Relaxed structures: Ge/In0.3125Al0.6875As0.25P0.75 on GaAs(110)

Each layer is strained to the substrate's lattice, and an alloy is one quasirandom cell.

A superlattice of the two layers (Al22As8Ge64In10P24), relaxed in r2SCAN:
128
Lattice="7.9917 0 0 0 11.302 0 0 0 31.9208" pbc="T T T"
Ge 5.981 4.278 0.929
Ge 2 9.926 0.916
Ge 5.995 9.896 0.934
Ge 4.016 0.041 0.951
Ge 7.977 0.017 1.05
Ge 2.002 4.373 1.038
Ge 4.021 5.747 1.021
Ge 7.96 5.736 0.984
Ge 3.997 1.538 2.926
Ge 7.989 1.54 2.971
Ge 1.997 2.958 3.014
Ge 5.993 2.959 2.982
Ge 4.001 7.206 2.985
Ge 7.984 7.205 2.961
Ge 2.002 8.618 2.982
Ge 5.988 8.616 3.006
Ge 0.002 0.132 4.972
Ge 3.991 0.131 4.951
Ge 1.997 4.35 5.014
Ge 5.993 4.355 4.988
Ge 0.001 5.77 4.958
Ge 3.993 5.765 4.963
Ge 1.995 10.014 4.989
Ge 5.994 10.026 4.997
Ge 0 1.538 6.97
Ge 3.994 1.534 6.97
Ge 1.997 2.949 7.01
Ge 5.993 2.95 6.99
Ge 3.996 7.189 6.953
Ge 7.99 7.187 6.964
Ge 1.998 8.601 6.988
Ge 5.992 8.604 6.99
Ge 3.995 0.12 8.979
Ge 7.99 0.117 8.954
Ge 2 4.371 8.996
Ge 5.99 4.368 8.987
Ge 3.996 5.785 8.95
Ge 7.99 5.782 8.973
Ge 1.997 10.007 8.996
Ge 5.993 10.007 9
Ge -0.001 1.544 10.929
Ge 3.996 7.192 10.942
Ge 3.995 1.533 10.985
Ge 1.998 2.951 10.988
Ge 5.992 2.951 10.986
Ge 7.99 7.186 10.982
Ge 1.997 8.604 11.011
Ge 5.993 8.604 11.015
Ge 7.991 0.15 12.918
Ge 3.997 5.768 12.915
Ge 3.996 0.148 13.011
Ge 1.998 4.365 12.988
Ge 5.993 4.361 12.993
Ge 7.99 5.788 12.991
Ge 1.99 10.04 13.01
Ge 6 10.039 13.016
Ge 0.002 1.504 14.927
Ge 3.995 7.175 14.882
Ge 2.012 2.889 14.951
Ge 5.979 2.883 14.963
Ge 1.993 8.543 14.963
Ge 5.998 8.541 14.97
Ge 3.992 1.436 15.1
Ge 0.001 7.109 15.051
P 1.925 4.176 16.914
P 6.066 4.179 16.927
In 0.003 11.151 16.918
Al 7.99 5.557 16.98
In 3.997 5.656 16.958
P 2.102 9.706 17.022
P 5.892 9.718 17.025
Al 3.996 11.16 17.047
In 2.045 2.73 18.997
In 5.954 2.752 19.027
As 7.977 6.952 19.013
Al 2.045 8.331 18.984
Al 5.95 8.368 19.006
P 4.009 1.135 19.052
As 7.986 1.196 19.116
P 4.012 7.013 19.106
P 2.023 4.336 20.961
Al 4.009 5.626 21.015
P 5.981 9.717 20.987
As 2.012 9.755 21
Al 4.059 11.147 21.037
Al 7.933 11.057 21.022
P 5.961 4.25 21.093
Al 7.975 5.58 21.06
As 7.884 1.281 22.894
In 2.051 2.719 22.912
Al 5.941 2.745 22.946
P 4.002 7.041 22.889
Al 5.985 8.337 22.942
P 4.107 1.218 22.993
P 7.985 6.987 22.99
Al 2.006 8.311 22.979
P 6.073 4.136 24.848
P 1.915 4.214 24.934
Al 7.97 5.558 24.903
P 5.876 9.629 24.938
P 2.124 9.652 24.932
Al 4.019 11.109 24.937
In 4.017 5.613 24.973
In 7.984 11.039 24.977
P 4.007 1.132 26.925
As 7.973 6.964 26.934
Al 2.047 8.338 26.915
Al 5.947 8.37 26.948
In 2.048 2.744 26.975
In 5.952 2.757 26.962
As 7.989 1.195 27.111
P 4.014 7.021 27.09
P 2.021 4.344 28.931
As 2.02 9.744 28.923
P 5.973 9.716 28.909
Al 4.055 11.143 28.923
P 5.966 4.26 29.019
Al 4.006 5.63 29.011
Al 7.979 5.576 28.979
Al 7.935 11.04 29.019
P 4.094 1.278 30.833
As 7.895 1.295 30.894
In 2.048 2.786 30.926
Al 5.939 2.778 30.881
P 4.003 7.027 30.946
P 7.983 7.016 30.896
Al 2 8.345 30.929
Al 5.99 8.381 30.886
